Relaxed surfaces of ScHfB4 (Pmma)

Miller indices refer to the conventional cell with roughly a = 3.1 Å, b = 3.5 Å, c = 10.9 Å. A slab's termination, or an adsorbate's site, needn't be the most stable one. Unless it was free, the lattice is the bulk crystal's, which may come from another functional.

A (014) slab (40 B, 10 Hf and 10 Sc atoms), relaxed in r2SCAN:
60
Lattice="3.1351 0 0 0 17.724 0 0 0 24.3191" pbc="T T F"
B 2.351 0.026 7.679
B 0.784 4.479 7.66
Sc 2.351 6.353 7.742
B 2.351 9.003 7.695
B 0.784 13.411 7.703
Sc 0.784 1.881 7.763
Hf 0.784 10.803 7.879
Hf 2.351 15.22 7.913
B 2.351 3.893 8.164
B 0.784 8.39 8.216
B 2.351 12.784 8.221
B 0.784 17.167 8.205
B 2.351 2.709 9.601
B 0.784 7.173 9.599
B 2.351 11.619 9.672
B 0.784 16.02 9.685
Sc 0.784 4.671 10
Hf 2.351 0.24 10.053
Sc 2.351 9.105 10.056
Hf 0.784 13.539 10.102
B 0.784 2.168 10.322
B 2.351 6.619 10.3
B 0.784 11.051 10.371
B 2.351 15.459 10.393
B 2.351 5.504 11.742
B 0.784 1.073 11.805
B 0.784 9.934 11.811
B 2.351 14.359 11.861
Hf 2.351 3.016 12.115
Sc 0.784 7.446 12.116
Sc 2.351 11.866 12.203
Hf 0.784 16.296 12.204
B 2.351 0.514 12.514
B 0.784 4.953 12.458
B 2.351 9.378 12.508
B 0.784 13.808 12.577
B 0.784 3.853 13.926
B 2.351 8.261 13.948
B 0.784 12.693 14.019
B 2.351 17.144 13.997
Hf 2.351 5.773 14.217
Hf 0.784 1.348 14.266
Sc 0.784 10.207 14.263
Sc 2.351 14.641 14.319
B 2.351 3.292 14.634
B 0.784 7.693 14.647
B 2.351 12.139 14.72
B 0.784 16.602 14.718
B 2.351 2.145 16.115
B 0.784 6.528 16.098
B 2.351 10.922 16.103
B 0.784 15.419 16.155
Hf 0.784 4.092 16.406
Hf 2.351 8.508 16.44
B 0.784 1.562 16.641
B 2.351 5.901 16.617
B 0.784 10.309 16.624
Sc 0.784 12.959 16.577
Sc 2.351 17.431 16.556
B 2.351 14.833 16.659

A (112) slab (40 B, 10 Hf and 10 Sc atoms), relaxed in r2SCAN:
60
Lattice="4.6961 0 0 -0.5101 11.8466 0 0 0 24.3013" pbc="T T F"
B 0.867 2.208 7.651
B 1.939 5.16 7.664
B 2.985 8.113 7.698
B 3.979 11.084 7.695
Sc 2.087 0.118 7.762
Sc 0.532 8.988 7.758
Hf 3.129 3.07 7.874
Hf 4.167 6.016 7.874
B 4.475 0.926 8.177
B 0.824 3.891 8.176
B 1.889 6.838 8.218
B 2.928 9.796 8.202
B 3.367 1.313 9.622
B 4.421 4.282 9.642
B 0.78 7.24 9.637
B 1.809 10.189 9.619
Hf 1.033 2.145 10.045
Sc 3.122 8.069 10.046
Sc 4.174 11.03 10.032
Hf 2.075 5.103 10.061
B 2.334 0.01 10.335
B 3.368 2.986 10.339
B 4.417 5.945 10.348
B 0.78 8.9 10.346
B 1.291 0.383 11.784
B 2.337 3.354 11.808
B 3.377 6.322 11.808
B -0.271 9.27 11.783
Hf 3.638 1.22 12.133
Sc 2.081 10.106 12.135
Hf -0.015 4.189 12.168
Sc 1.032 7.149 12.166
B 1.286 2.054 12.494
B 2.333 5.025 12.517
B 3.384 7.985 12.518
B -0.264 10.933 12.494
B 0.255 2.423 13.963
B 1.289 5.398 13.967
B 2.334 8.355 13.955
B 3.392 11.31 13.953
Hf 1.548 0.305 14.24
Hf 2.59 3.263 14.256
Sc 3.635 6.224 14.269
Sc -0.008 9.186 14.256
B 3.899 1.126 14.66
B 0.256 4.095 14.679
B 1.304 7.066 14.682
B 2.334 10.015 14.665
B 2.799 1.517 16.125
B 3.844 4.482 16.124
B 0.185 7.459 16.099
B 1.225 10.417 16.083
Hf 0.495 2.338 16.427
Hf 3.642 11.239 16.427
Sc 1.536 5.29 16.539
Sc 2.582 8.267 16.544
B 1.684 0.248 16.638
B 2.757 3.2 16.65
B 3.83 6.171 16.606
B 0.128 9.142 16.603

A (111) slab (40 B, 10 Hf and 10 Sc atoms), relaxed in r2SCAN:
60
Lattice="4.6961 0 0 2.093 11.1354 0 0 0 26.224" pbc="T T F"
B 0.886 2.767 7.688
Hf 3.197 3.601 7.776
B 0.878 4.402 8.028
Sc 2.089 0.715 8.189
B 6.564 10.979 8.271
B 4.466 1.58 8.424
Sc 3.123 8.94 8.722
B 5.538 8.089 8.838
B 5.518 9.823 9.013
B 4.441 5.175 9.146
Hf 2.071 6.045 9.376
B 4.449 6.965 9.572
B 3.378 2.247 9.791
Hf 1.042 3.113 10.056
B 3.392 4.021 10.165
B 4.405 10.476 10.339
Sc 4.684 0.242 10.578
B 2.326 1.104 10.722
B 3.383 7.596 10.908
Sc 5.724 8.48 11.151
B 3.385 9.346 11.294
B 2.32 4.684 11.471
Hf 4.678 5.56 11.666
B 2.325 6.451 11.848
B 1.296 1.749 12.082
Hf 3.636 2.639 12.286
B 1.294 3.531 12.459
B 2.334 9.984 12.636
Sc 4.686 10.872 12.827
B 0.242 0.623 13.017
B 5.985 7.088 13.207
Sc 3.633 7.974 13.397
B 5.985 8.862 13.588
B 4.932 4.179 13.765
Hf 2.591 5.072 13.938
B 4.931 5.961 14.141
B 3.901 1.26 14.376
Hf 1.549 2.15 14.558
B 3.906 3.027 14.753
B 4.934 9.5 14.93
Sc 2.595 10.366 15.073
B 2.843 0.115 15.316
B 3.9 6.606 15.502
Sc 1.543 7.469 15.646
B 3.915 8.37 15.885
B 2.834 3.689 16.059
Hf 5.184 4.598 16.168
B 2.848 5.463 16.433
B 1.778 0.745 16.652
Hf 4.155 1.665 16.848
B 1.786 2.535 17.078
B 2.801 9.023 17.211
B 2.781 10.757 17.386
Sc 5.196 9.905 17.502
B 1.76 6.131 17.8
Sc 4.138 6.996 18.035
B 1.755 7.867 17.953
B 0.652 3.309 18.196
Hf 3.03 4.109 18.447
B 5.34 4.944 18.536

A (110) slab (40 B, 10 Hf and 10 Sc atoms), relaxed in r2SCAN:
60
Lattice="4.6961 0 0 0 10.888 0 0 0 25.5037" pbc="T T F"
Sc 4.213 1.39 7.452
Hf 4.224 6.789 7.57
B 1.818 0.57 7.692
B 1.866 2.197 7.689
B 1.903 5.951 7.663
B 1.889 7.61 7.658
B 0.773 3.178 8.645
Hf 3.098 4.088 8.649
B 0.762 4.98 8.599
B 0.793 8.613 8.615
Sc 3.094 9.522 8.569
B 0.783 10.436 8.636
B 4.424 0.448 9.81
B 4.434 2.257 9.823
B 4.43 5.907 9.84
B 4.428 7.711 9.829
Sc 2.087 1.358 9.909
Hf 2.081 6.803 9.917
B 3.372 3.174 10.978
Hf 1.027 4.077 10.985
B 3.368 4.982 10.983
B 3.371 8.632 10.983
Sc 1.028 9.525 10.966
B 3.371 10.431 10.981
B 2.333 0.445 12.173
Sc 4.677 1.361 12.172
B 2.334 2.259 12.18
B 2.338 5.897 12.181
Hf 4.68 6.806 12.191
B 2.339 7.724 12.174
B 1.284 3.164 13.329
Hf 3.64 4.082 13.313
B 1.285 4.991 13.322
B 1.289 8.629 13.324
Sc 3.642 9.527 13.332
B 1.29 10.443 13.33
B 0.253 0.457 14.523
Sc 2.595 1.363 14.537
B 0.252 2.256 14.521
B 0.255 5.906 14.521
Hf 2.596 6.811 14.519
B 0.251 7.714 14.526
Hf 1.542 4.085 15.587
Sc 1.536 9.53 15.595
B 3.891 3.177 15.674
B 3.889 4.981 15.664
B 3.885 8.631 15.681
B 3.895 10.44 15.693
B 2.841 0.452 16.867
Sc 0.529 1.366 16.935
B 2.83 2.275 16.888
B 2.861 5.908 16.904
Hf 0.525 6.8 16.854
B 2.851 7.71 16.859
B 1.735 3.278 17.846
B 1.721 4.937 17.841
B 1.758 8.691 17.815
B 1.806 10.318 17.811
Hf 4.095 4.099 17.934
Sc 4.106 9.498 18.052

A (013) slab (40 B, 10 Hf and 10 Sc atoms), relaxed in r2SCAN with the first 21 atoms held:
60
Lattice="3.1351 0 0 0 15.1185 0 0 0 27.5829" pbc="T T F"
B 2.351 2.01 11.899
B 2.351 12.083 11.905
Hf 2.351 14.603 11.905
B 0.784 1.356 12.529
Sc 0.784 3.869 12.536
B 0.784 6.388 12.536
B 2.351 5.741 13.16
Sc 2.351 8.26 13.16
B 2.351 10.772 13.167
B 0.784 0.046 13.791
B 0.784 10.118 13.798
Hf 0.784 12.644 13.791
Hf 2.351 1.91 14.423
B 2.351 4.436 14.417
B 2.351 14.508 14.423
B 0.784 3.782 15.047
Sc 0.784 6.294 15.054
B 0.784 8.813 15.054
B 2.351 8.166 15.678
Sc 2.351 10.686 15.678
B 2.351 13.198 15.685
Sc 0.784 14.256 7.564
B 0.784 1.597 7.698
Sc 2.351 3.418 8.048
B 2.351 0.94 8.111
B 2.351 6.014 8.346
B 0.784 5.34 8.787
Hf 0.784 7.773 8.757
B 0.784 10.338 8.915
B 2.351 9.673 9.322
Hf 2.351 12.148 9.388
B 2.351 14.67 9.366
B 0.784 3.955 10.002
B 0.784 14.026 9.989
Sc 0.784 1.435 10.054
B 2.351 3.313 10.621
B 2.351 8.341 10.635
Sc 2.351 5.805 10.701
B 0.784 7.692 11.257
Hf 0.784 10.209 11.318
B 0.784 12.729 11.263
B 0.784 2.478 16.325
Hf 0.784 15.068 16.276
B 0.784 12.551 16.351
B 2.351 1.823 16.949
Hf 2.351 4.345 16.89
B 2.351 6.843 16.945
Sc 0.784 8.75 17.522
B 0.784 6.178 17.568
B 0.784 11.231 17.607
B 2.351 0.473 18.22
B 2.351 10.558 18.187
Sc 2.351 13.11 18.324
B 0.784 14.937 18.651
Hf 0.784 2.354 18.82
B 0.784 4.81 18.83
B 2.351 4.126 19.276
B 2.351 9.108 19.358
Hf 2.351 6.727 19.462
B 0.784 8.459 19.817
